Relaxed structures: V(110) on HfO2(001) (tetragonal zirconia structure)

The metal film is strained to fit the substrate, and the learned potential PET-MAD placed it. DFT then relaxed the substrate's upper half and the film's two nearest planes, with the rest of the film rigid.

The substrate's slab alone (20 Hf and 40 O atoms), relaxed in r2SCAN+rVV10:
60
Lattice="3.5686 3.5686 0 -7.1372 10.7058 0 0 0 28.6174" pbc="T T F"
O -1.844 3.571 5.5
O 1.724 3.571 5.5
O -1.844 7.14 5.5
O -5.413 10.708 5.5
O -1.844 10.708 5.5
Hf -0.063 3.571 6.44
Hf 3.506 3.571 6.44
Hf -3.631 7.139 6.44
Hf -0.063 7.139 6.44
Hf -3.631 10.708 6.44
O -0.059 1.786 7.373
O -0.059 5.355 7.373
O -3.628 8.924 7.373
O -0.059 8.924 7.373
O -3.628 12.492 7.373
O -1.828 3.57 8.092
O 1.741 3.57 8.092
O -1.828 7.139 8.092
O -5.396 10.707 8.092
O -1.828 10.707 8.092
Hf -1.78 5.355 9.068
Hf 1.788 5.355 9.068
Hf -5.349 8.923 9.068
Hf -1.78 8.923 9.068
Hf -5.349 12.492 9.068
O 0 1.784 10.091
O -3.569 5.353 10.091
O 0 5.353 10.091
O -3.569 8.921 10.091
O -3.569 12.49 10.091
O -1.776 3.572 10.716
O 1.792 3.565 10.715
O -1.778 7.13 10.716
O -5.346 10.704 10.716
O -1.777 10.705 10.715
Hf 0.004 3.565 11.704
Hf -3.567 7.129 11.703
Hf 0.002 7.131 11.7
Hf -3.566 10.7 11.702
Hf -3.566 14.268 11.703
O 0.067 1.779 12.661
O -3.521 5.344 12.666
O 0.103 5.351 12.665
O -3.488 8.915 12.661
O -3.496 12.484 12.666
O -1.696 3.575 13.409
O 1.865 3.559 13.411
O -1.711 7.12 13.408
O -5.274 10.699 13.409
O -1.707 10.704 13.41
Hf -1.737 5.348 14.348
Hf 1.829 5.35 14.325
Hf -5.306 8.916 14.337
Hf -1.733 8.913 14.325
Hf -5.303 12.483 14.336
O 0.051 1.781 15.264
O -3.519 5.339 15.273
O 0.053 5.357 15.273
O -3.512 8.912 15.264
O -3.516 12.484 15.274

The substrate's slab alone (20 Hf and 40 O atoms), relaxed in r2SCAN+rVV10:
60
Lattice="3.5686 3.5686 0 -7.1372 10.7058 0 0 0 28.6174" pbc="T T F"
O -1.844 3.571 5.5
O 1.724 3.571 5.5
O -1.844 7.14 5.5
O -5.413 10.708 5.5
O -1.844 10.708 5.5
Hf -0.063 3.571 6.44
Hf 3.506 3.571 6.44
Hf -3.631 7.139 6.44
Hf -0.063 7.139 6.44
Hf -3.631 10.708 6.44
O -0.059 1.786 7.373
O -0.059 5.355 7.373
O -3.628 8.924 7.373
O -0.059 8.924 7.373
O -3.628 12.492 7.373
O -1.828 3.57 8.092
O 1.741 3.57 8.092
O -1.828 7.139 8.092
O -5.396 10.707 8.092
O -1.828 10.707 8.092
Hf -1.78 5.355 9.068
Hf 1.788 5.355 9.068
Hf -5.349 8.923 9.068
Hf -1.78 8.923 9.068
Hf -5.349 12.492 9.068
O 0 1.784 10.091
O -3.569 5.353 10.091
O 0 5.353 10.091
O -3.569 8.921 10.091
O -3.569 12.49 10.091
O -1.785 3.568 10.707
O 1.784 3.568 10.707
O -1.785 7.137 10.707
O -5.354 10.705 10.707
O -1.785 10.705 10.707
Hf 0.002 3.564 11.695
Hf -3.566 7.133 11.695
Hf 0.002 7.133 11.695
Hf -3.566 10.701 11.695
Hf -3.566 14.27 11.695
O -0.025 1.78 12.659
O -0.025 5.348 12.659
O -3.594 8.917 12.659
O -0.025 8.917 12.659
O -3.594 12.486 12.659
O -1.825 3.564 13.403
O 1.744 3.564 13.403
O -1.825 7.133 13.403
O -5.393 10.701 13.403
O -1.825 10.701 13.403
Hf 1.733 1.78 14.329
Hf -1.835 5.348 14.329
Hf 1.733 5.348 14.329
Hf -5.404 8.917 14.329
Hf -1.835 8.917 14.329
O -0.048 1.78 15.264
O -0.048 5.348 15.264
O -3.616 8.917 15.264
O -0.048 8.917 15.264
O -3.616 12.485 15.264

The strained film alone (40 V atoms), relaxed in r2SCAN+rVV10:
40
Lattice="3.5686 3.5686 0 -7.1372 10.7058 0 0 0 28.6174" pbc="T T F"
V 0.643 1.967 17.65
V -1.498 3.394 17.65
V 1.357 4.465 17.65
V -0.784 5.892 17.65
V -2.925 7.32 17.65
V -0.071 8.39 17.65
V -5.067 8.747 17.65
V -2.212 9.818 17.65
V -4.353 11.245 17.65
V -3.639 13.743 17.65
V -0.786 1.431 19.6
V 2.069 2.502 19.6
V -0.072 3.929 19.6
V -2.213 5.357 19.6
V 0.642 6.427 19.6
V -4.354 6.784 19.6
V -1.499 7.855 19.6
V -3.64 9.282 19.6
V -5.782 10.71 19.6
V -2.927 11.78 19.6
V 0.641 1.967 21.655
V -1.5 3.394 21.655
V 1.355 4.465 21.655
V -0.786 5.892 21.655
V -2.927 7.32 21.655
V -0.072 8.39 21.655
V -5.068 8.747 21.655
V -2.213 9.818 21.655
V -4.355 11.245 21.655
V -3.641 13.743 21.655
V -0.786 1.432 23.759
V 2.069 2.502 23.759
V -0.072 3.93 23.759
V -2.213 5.357 23.759
V 0.642 6.428 23.759
V -4.355 6.785 23.759
V -1.5 7.855 23.759
V -3.641 9.283 23.759
V -5.782 10.71 23.759
V -2.927 11.781 23.759
